Relaxed structures: amorphous Si63Zn19Ti18 oxide

A learned potential made each cell by melting and quenching, and DFT then relaxed it at 0 K.

A cell of the glass, with its volume free (O63Si22Ti6Zn7), relaxed in r2SCAN+rVV10:
98
Lattice="11.0795 0 0 0 11.0795 0 0 0 11.0795" pbc="T T T"
O 8.748 2.024 0.06
Si 7.563 5.28 0.074
O 3.486 1.41 0.181
O 8.66 9.475 0.206
O 4.982 9.962 0.162
O 6.289 6.278 0.28
O 6.944 3.837 0.418
Si 7.219 2.266 0.533
Zn 6.813 9.39 0.796
O 2.073 5.426 0.92
O 8.722 5.784 1.104
O 1.117 1.792 1.386
O 10.948 9.351 1.563
Zn 3.995 9.228 1.747
Si 5.744 6.642 1.803
O 2.521 7.915 1.767
O 5.666 8.236 1.858
Zn 2.938 1.515 2.036
O 9.69 0.495 2.125
O 6.988 1.832 2.053
O 4.317 5.966 2.149
Si 2.734 6.337 2.088
Ti 10.82 1.741 2.596
Si 8.457 6.44 2.587
O 8.811 8 2.613
Ti 9.238 9.793 2.586
O 7.411 10.345 2.551
O 2.524 10.564 2.619
O 9.978 3.331 2.783
O 6.873 6.148 2.86
Zn 1.283 8.96 2.89
O 5.075 0.237 3.013
Si 6.653 0.611 3.048
O 1.979 5.98 3.474
O 9.343 5.699 3.704
O 3.124 1.751 3.983
Si 9.32 4.116 4.031
O 4.06 9.009 4.044
Ti 3.603 10.877 4.056
O 0.092 1.218 4.338
O 7.819 3.636 4.283
O 9.802 10.03 4.304
O 7.043 1.127 4.524
O 5.311 3.126 4.532
O 1.431 8.539 4.802
Si 3.801 2.822 5.03
O 2.938 4.165 5.032
Si 2.325 5.649 5.027
Si 6.796 2.671 5.058
Si 10.415 0.136 5.26
O 10.158 3.873 5.377
O 3.357 6.721 5.641
Ti 3.552 8.546 5.671
O 0.969 5.638 5.933
O 3.198 10.542 5.864
O 9.266 0.736 6.239
Si 0.646 8.868 6.171
O 0.381 10.47 6.265
O 3.886 2.186 6.518
Si 11.041 4.521 6.529
O 10.346 8.06 6.487
O 6.927 2.749 6.646
O 5.129 8.724 6.579
O 0.838 3.288 7.133
O 7.66 8.099 7.117
O 7.005 10.641 7.136
O 1.781 8.531 7.337
Zn 3.042 0.674 7.379
Si 6.424 9.128 7.411
Si 8.496 0.096 7.509
Si 9.196 8.314 7.604
Zn 5.44 2.815 7.675
O 10.091 5.137 7.692
O 9.308 9.86 8.089
Si 1.008 2.739 8.625
O 1.733 1.283 8.714
O 8.55 1.091 8.77
O 9.469 7.383 8.889
Si 1.925 8.298 8.975
O 5.951 9.117 8.982
O 4.454 0.289 9.059
Si 9.65 5.782 9.108
O 4.579 2.921 9.275
O 2.172 6.725 9.257
O 10.627 2.614 9.352
O 3.267 9.107 9.369
O 1.837 3.779 9.551
O 8.233 5.227 9.672
Si 4.67 9.836 9.677
O 0.655 8.847 9.803
Si 9.62 1.481 9.913
Si 4.657 1.593 10.137
O 10.82 5.581 10.205
Ti 1.522 5.386 10.295
O 10.647 0.29 10.42
Zn 1.557 1.124 10.704
O 6.168 1.405 10.732
Ti 10.396 9.566 10.923

A cell of the glass, with its volume free (O64Si22Ti7Zn6), relaxed in r2SCAN+rVV10:
99
Lattice="10.9329 0 0 0 10.9329 0 0 0 10.9329" pbc="T T T"
Ti 0.848 6.351 0.113
Si 7.47 10.405 0.086
Si 3.771 4.891 0.44
O 2.206 5.138 0.445
O 8.806 9.576 0.524
O 2.678 10.171 0.795
O 0.157 10.788 0.759
Si 10.331 9.361 0.901
O 4.098 3.424 1.023
O 6.901 2.73 1.295
O 10.558 5.899 1.423
O 4.461 5.984 1.492
Ti 6.324 6.336 1.542
O 6.599 10.428 1.474
O 2.335 7.544 1.627
Si 2.988 9.018 1.881
O 4.581 8.848 1.976
O 6.947 7.893 2.176
O 10.68 8.723 2.345
Si 6.074 9.247 2.431
Si 3.815 3.02 2.635
O 6.845 5.029 2.576
Si 6.761 3.401 2.737
O 2.98 1.7 2.817
Ti 2.846 6.164 2.944
Si 10.64 5.549 2.982
O 3.033 4.395 3.149
O 5.304 3.006 3.339
O 10.62 3.949 3.251
O 2.412 9.414 3.363
O 1.044 6.34 3.573
O 8.037 3.105 3.671
O 10.059 1.506 3.792
O 9.388 6.059 3.885
Zn 2.345 0.418 3.974
Ti 0.615 8.653 3.981
O 6.066 9.584 4.018
Si 9.592 3.012 4.084
O 8.571 10.283 4.206
O 3.849 6.882 4.259
O 0.438 10.449 4.456
Si 9.888 0.173 4.672
O 10.074 8.282 5.003
Si 7.152 10.256 5.035
O 6.731 0.889 5.198
Si 9.547 6.793 5.32
O 6.058 5.95 5.378
O 1.684 8.043 5.625
O 3.342 10.827 5.619
O 9.709 3.29 5.681
Si 4.519 6.282 5.661
Zn 3.42 8.955 5.804
O 2.666 2.438 5.952
O 3.869 4.892 6.1
O 9.7 0.481 6.232
O 6.753 3.38 6.246
O 10.769 6.182 6.247
O 8.278 6.553 6.221
Si 6.471 1.815 6.503
O 7.217 9.517 6.476
Si 3.421 1.176 6.65
Ti 7.141 5.129 6.6
Si 1.064 7.089 6.806
O 4.283 7.486 6.786
O 4.976 1.527 7.025
Ti 2.533 4.02 7.022
Si 10.029 3.46 7.261
O 0.672 3.667 7.527
O 2.048 5.997 7.454
O 7.537 1.305 7.629
Si 9.058 0.766 7.685
O 8.904 4.489 7.79
O 0.509 8.133 7.951
O 2.695 0.864 8.051
O 9.977 2.032 8.192
O 6.299 5.575 8.159
Ti 7.76 9.155 8.282
O 3.168 3.46 8.521
Zn 3.52 6.677 8.534
O 9.162 10.35 8.541
Zn 1.16 1.996 8.646
Zn 9.471 6.13 8.611
O 8.469 7.662 8.692
Si 1.098 8.568 9.391
O 1.363 10.136 9.48
Zn 3.705 1.815 9.557
Si 6.137 4.979 9.641
O 0.051 5.773 9.66
O 6.595 3.447 9.762
O 2.303 7.56 9.793
O 6.773 9.605 9.784
O 4.49 5.248 9.923
O 5.198 1.346 10.498
O 1.841 1.575 10.461
O 7.768 1.017 10.587
O 0.068 8.291 10.703
Si 6.555 2.12 10.76
O 6.834 5.907 10.783
Si 1.553 0.058 10.88

A cell of the glass, with its volume free (O65Si23Ti6Zn7), relaxed in r2SCAN+rVV10:
101
Lattice="11.3048 0 0 0 11.3048 0 0 0 11.3048" pbc="T T T"
O 2.408 4.363 0.106
Zn 7.74 6.222 0.101
O 3.733 6.585 0.177
Si 4.108 8.154 0.153
Si 1.607 1.286 0.341
Zn 3.905 3.302 0.269
Si 2.237 5.928 0.34
Ti 7.581 3.157 0.485
O 1.275 11.013 0.542
O 2.85 8.969 0.691
O 7.942 7.962 0.842
O 10.978 4.171 0.902
O 5.386 8.379 1.113
O 5.63 3.131 1.22
O 6.977 10.483 1.184
O 8.459 4.728 1.307
O 7.864 1.732 1.541
Si 1.764 9.808 1.492
Si 6.843 8.893 1.571
O 1.444 1.882 1.845
O 1.671 6.364 1.825
O 10.332 6.567 1.784
Si 9.984 4.977 1.893
O 0.543 8.834 1.916
Si 7.176 0.429 2.205
Si 0.415 7.268 2.303
Si 5.275 2.526 2.704
O 5.725 0.955 2.767
O 3.682 2.756 2.815
O 2.561 10.327 2.816
Si 2.166 2.324 3.208
O 7.141 8.807 3.184
O 10.171 4.441 3.397
O 8.168 11.195 3.355
O 1.349 3.548 3.837
O 6.017 3.336 3.876
O 0.353 7.268 3.915
Si 7.993 9.796 4.167
O 2.287 1.143 4.319
Si 2.474 10.82 4.341
Si 11.243 3.951 4.525
O 9.421 9.29 4.769
O 1.175 10.204 5.067
O 2.569 6.526 5.192
O 10.637 2.697 5.302
Si 0.978 6.602 5.269
O 3.811 10.568 5.274
Si 6.605 3.39 5.376
O 5.165 7.499 5.39
O 8.006 2.641 5.458
O 0.265 5.173 5.528
O 7.144 10.104 5.521
O 6.909 4.954 5.718
Ti 11.085 9.215 5.693
O 9.274 0.523 5.912
Zn 5.354 9.326 5.858
Si 9.385 2.121 6.155
Ti 4 6.622 6.326
O 0.493 7.704 6.343
O 5.54 2.759 6.449
Zn 3.443 0.382 6.763
Ti 8.695 10.4 6.818
O 3.915 4.759 6.86
Si 7.395 5.403 7.181
O 10.463 9.96 7.171
O 8.961 5.81 7.294
Si 4.334 3.327 7.437
O 8.361 8.513 7.352
O 3.54 7.93 7.526
O 3.402 2.005 7.69
O 9.555 2.456 7.701
O 6.343 6.511 7.751
O 5.957 9.518 7.866
O 7.247 4.14 8.204
O 7.875 0.021 8.304
O 3.267 10.551 8.322
Ti 7.136 8.045 8.424
O 10.91 7.134 8.627
Si 9.687 6.117 8.735
Si 3.209 8.969 8.717
Zn 8.422 1.84 9.021
O 4.798 3.638 9.027
Si 6.566 10.553 9.021
O 1.702 8.713 9.205
Zn 3.798 0.769 9.49
Si 6.322 3.866 9.488
O 10.227 4.792 9.476
O 8.465 6.873 9.62
O 5.588 0.244 9.706
Si 0.489 7.843 9.8
O 4.309 8.646 9.921
O 7.322 9.358 9.894
O 6.876 2.464 10.124
O 0.6 1.975 10.582
Ti 10.79 3.438 10.588
O 1.177 6.605 10.62
Zn 9.022 8.759 10.697
O 10.828 8.773 10.665
O 9.182 2.674 10.8
O 6.606 4.818 10.757
O 3.143 1.516 11.123

A cell of the glass, with its volume free (O63Si22Ti6Zn7), relaxed in r2SCAN+rVV10:
98
Lattice="11.2689 0 0 0 11.2689 0 0 0 11.2689" pbc="T T T"
O 8.959 3.097 0.107
O 11.234 0.279 0.194
O 5.012 4.184 0.229
O 8.515 10.41 0.204
Si 2.863 9.257 0.378
O 5.79 0.038 0.667
O 1.208 6.307 0.963
Si 2.825 6.409 0.975
O 3.346 7.917 1.172
O 6.358 8.756 1.394
Ti 7.126 10.386 1.445
O 2.885 10.415 1.498
Si 9.222 3.137 1.69
Si 5.084 4.85 1.704
O 6.119 6.112 1.686
Si 11.148 0.695 1.784
O 10.413 2.096 2.002
O 3.574 5.405 2.007
Zn 0.106 5.366 2.055
O 9.688 4.601 2.202
Si 6.256 7.535 2.449
O 7.903 2.676 2.531
O 10.355 10.733 2.53
O 1.3 0.804 2.578
O 5.542 3.807 2.826
Si 2.225 10.767 2.917
O 7.509 10.843 3.168
O 7.661 7.618 3.255
O 4.994 7.714 3.447
O 1.229 9.538 3.359
Si 6.917 3.421 3.591
O 10.13 8.464 3.794
Si 10.963 9.861 3.797
O 0.189 5.536 3.979
O 3.282 10.971 4.101
O 7.705 4.68 4.214
Zn 9.556 5.235 4.245
O 2.662 6.534 4.324
Si 8.697 8.058 4.434
Si 4.135 7.115 4.701
Si 7.388 10.676 4.784
O 6.417 2.548 4.865
Si 1.492 5.599 4.953
O 2.067 4.077 5.084
O 5.835 10.492 5.139
O 10.932 10.657 5.196
O 5.064 5.935 5.327
O 8.136 9.322 5.259
O 8.812 6.752 5.362
Ti 4.133 10.19 5.516
Zn 7.079 5.92 5.614
O 7.987 0.639 5.651
O 3.901 8.397 5.674
O 1.729 1.479 5.902
Si 7.174 1.951 6.195
O 10.546 2.273 6.307
Si 2.247 2.968 6.256
Zn 4.939 4.349 6.449
O 1.081 6.203 6.387
Ti 0.156 0.692 6.462
O 3.859 2.849 6.584
O 8.218 3.062 6.739
O 10.204 4.832 7.017
O 3.898 10.979 7.11
Si 9.742 3.294 7.247
O 6.541 5.078 7.244
O 6.073 1.63 7.298
O 1.533 3.632 7.584
Si 11.26 5.998 7.577
O 10.393 7.403 7.64
Ti 4.321 1.252 7.93
O 0.058 0.334 8.175
O 2.635 1.627 8.596
O 8.892 9.721 8.635
O 9.816 2.981 8.85
Si 6.923 5.403 8.783
O 7.938 6.652 8.922
Ti 9.256 7.943 8.895
Si 2.164 3.134 9.031
O 0.609 5.8 9.032
O 3.591 3.937 9.226
O 7.48 4.047 9.477
O 5.507 5.77 9.478
O 7.985 1.362 9.644
O 4.836 0.909 9.652
O 6.362 10.086 9.686
Ti 7.993 10.809 9.741
Zn 0.416 1.284 9.781
Si 8.519 2.876 9.846
Si 4.348 4.947 10.216
O 1.166 2.963 10.256
Zn 0.71 7.082 10.38
O 10.19 8.04 10.453
Si 5.147 10.854 10.48
O 3.942 9.785 10.566
O 3.246 6.011 10.729
O 1.432 8.909 10.96
Zn 10.87 9.7 11.113

A cell of the glass, with its volume free (O65Si22Ti7Zn7), relaxed in r2SCAN+rVV10:
101
Lattice="11.1202 0 0 0 11.1202 0 0 0 11.1202" pbc="T T T"
Ti 5.7 4.04 0.268
Si 8.798 8.477 0.394
Zn 0.312 6.355 0.477
O 0.456 10.371 0.637
O 9.825 5.25 0.687
O 3.928 3.783 0.979
O 7.169 4.793 1.044
Zn 3.447 1.785 1.162
O 1.664 5.35 1.241
O 8.955 9.897 1.178
O 8.266 7.238 1.278
Si 8.477 5.629 1.482
Si 10.369 10.526 1.728
Si 2.556 4.219 1.874
Zn 5.62 10.539 1.899
O 1.86 2.669 2.009
O 10.335 0.973 2.097
O 5.985 8.769 2.136
O 4.827 1.091 2.396
O 5.374 6.196 2.7
O 10.731 9.604 3.025
O 8.766 5.422 3.077
Ti 0.378 1.875 3.26
O 5.574 3.531 3.266
O 3.242 4.705 3.286
Si 5.87 7.672 3.277
O 7.14 1.428 3.521
Si 5.584 1.934 3.594
Si 4.809 4.949 3.589
O 7.292 7.421 4.049
O 2.056 9.108 3.972
O 0.921 0.414 4.16
O 9.625 2.302 4.207
Si 0.68 9.902 4.206
Si 8.514 6.423 4.33
O 0.913 3.189 4.365
O 4.811 8.171 4.407
Si 8.32 1.443 4.64
O 9.902 7.211 4.684
O 4.995 1.616 5.065
O 5.178 5.388 5.094
O 8.673 11.043 5.065
Ti 3.308 8.613 5.238
Zn 9.473 3.902 5.279
O 2.576 6.936 5.55
O 8.255 5.4 5.58
O 0.049 9.351 5.635
O 3.572 10.454 5.62
Si 1.07 3.617 5.919
O 6.296 10.309 5.906
O 7.764 2.263 5.964
O 2.518 4.329 6.033
Si 10.111 8.174 5.973
Si 7.875 10.172 6.202
Ti 4.852 0.27 6.334
O 10.904 4.497 6.305
O 8.597 8.718 6.27
Si 5.582 5.401 6.64
Si 2.732 5.794 6.656
O 1.154 2.307 6.894
O 6.123 3.955 7.033
Si 6.852 2.565 7.297
O 6.493 6.553 7.347
O 10.47 7.297 7.33
O 3.633 8.507 7.288
O 4.179 5.719 7.436
Zn 8.395 6.037 7.405
O 5.76 1.446 7.724
O 8.137 10.785 7.664
O 1.676 5.968 7.83
O 10.143 1.236 7.957
O 3.562 0.072 8.124
Si 0.343 2.117 8.275
Si 0.511 6.84 8.449
O 7.86 2.722 8.539
Si 9.245 0.136 8.706
O 5.699 9.978 8.72
Ti 3.85 9.286 8.769
O 11.057 3.45 9.032
Zn 5.444 6.551 9.025
O 8.591 5.306 9.077
O 1.211 8.147 9.098
O 10.254 10.076 9.165
O 1.278 1.206 9.251
Si 2.686 0.5 9.448
Zn 5.487 0.85 9.649
O 11.077 5.997 9.686
O 8.397 0.664 9.995
Ti 9.847 4.502 9.957
O 5.43 4.974 10.018
O 4.968 8.123 10.03
O 2.417 10.081 9.973
Si 7.946 2.231 10.096
Si 6.172 9.294 10.151
Ti 0.436 9.431 10.192
O 7.674 8.682 10.315
O 3.674 1.286 10.454
O 6.423 2.355 10.722
O 9.029 3.067 10.868
O 10.362 8.121 11.063
O 5.848 10.549 11.117

A cell of the glass, with its volume free (O65Si23Ti6Zn7), relaxed in r2SCAN+rVV10:
101
Lattice="11.1558 0 0 0 11.1558 0 0 0 11.1558" pbc="T T T"
O 4.025 2.284 0.118
Si 7.548 0.531 0.165
O 4.196 8.247 0.196
O 3.086 10.742 0.215
O 1.488 3.05 0.328
O 8.308 4.26 0.437
O 9.381 7.717 0.442
O 5.989 0.636 0.539
O 0.854 8.411 0.544
Ti 7.704 8.379 0.476
O 7.935 10.157 0.468
O 4.974 5.921 0.673
O 2.168 5.725 0.788
Zn 1.287 10.331 0.811
Si 1.049 4.497 0.85
O 8.346 1.65 1.034
Si 5.121 1.849 1.168
Si 7.81 3.123 1.493
O 6.187 3.027 1.57
O 6.809 7.884 1.938
Ti 3.702 5.899 1.998
O 0.027 11.003 1.966
O 3.784 4.254 2.418
O 0.558 4.494 2.406
O 4.409 1.264 2.546
O 5.209 9.813 2.839
O 8.439 3.439 2.948
Si 5.87 8.36 3.165
Si 10.367 10.786 3.274
O 4.685 7.257 3.41
O 9.546 9.364 3.387
Si 4.324 11.03 3.394
O 9.186 0.708 3.54
O 2.24 6.207 3.648
O 2.758 10.548 3.56
Si 1.133 5.06 3.787
Zn 3.692 3.437 4.06
O 9.154 6.937 4.223
Ti 8.932 2.297 4.273
O 7.022 8.607 4.329
Si 8.645 8.466 4.359
O 1.764 3.72 4.623
O 0.237 10.854 4.608
O 4.861 0.295 4.862
O 11.061 5.104 4.922
Si 1.843 10.518 4.915
O 10.578 2.484 5.048
Zn 3.62 6.721 5.074
O 4.557 4.96 5.177
O 7.516 1.973 5.408
Si 0.406 3.603 5.635
O 1.633 9.08 5.632
Ti 9.214 5.917 5.744
O 4.064 2.609 5.814
O 8.556 4.218 5.792
O 2.492 0.51 5.912
O 9.083 8.952 5.944
Si 4.06 0.968 6.102
Zn 10.919 9.541 6.296
Si 4.722 4.012 6.454
O 7.763 6.823 6.503
Si 7.608 3.112 6.553
O 3.135 6.972 6.942
O 4.138 9.516 6.929
O 6.207 3.756 6.978
O 10.342 6.384 7.139
O 0.582 3.648 7.173
Si 8.033 8.296 7.153
O 4.927 0.856 7.439
O 6.937 9.394 7.392
Zn 2.4 8.866 7.519
O 3.851 4.528 7.708
O 8.344 2.563 7.839
O 0.599 9.954 7.936
Ti 5.36 10.25 7.857
Si 3.438 6.041 8.225
O 10.113 0.698 8.487
Zn 1.813 3.842 8.545
O 8.861 8.003 8.512
Si 9.858 6.709 8.649
Si 9.037 1.763 9.03
O 2.561 2.189 8.978
O 2.119 5.69 9.102
O 4.586 6.611 9.22
Si 11.137 10.792 9.181
O 9.143 5.43 9.338
O 2.564 8.761 9.495
O 11.032 7.302 9.61
O 4.929 10.045 9.6
O 7.859 0.929 9.779
O 9.78 2.888 9.931
O 0.972 0.371 10.221
O 10.288 9.782 10.159
O 6.637 7.586 10.401
Si 3.654 9.531 10.448
Si 9.521 4.375 10.52
Zn 1.86 7.113 10.466
Ti 2.411 1.671 10.594
Si 5.135 7.055 10.684
Si 10.654 8.364 10.841
O 10.898 4.94 11.153
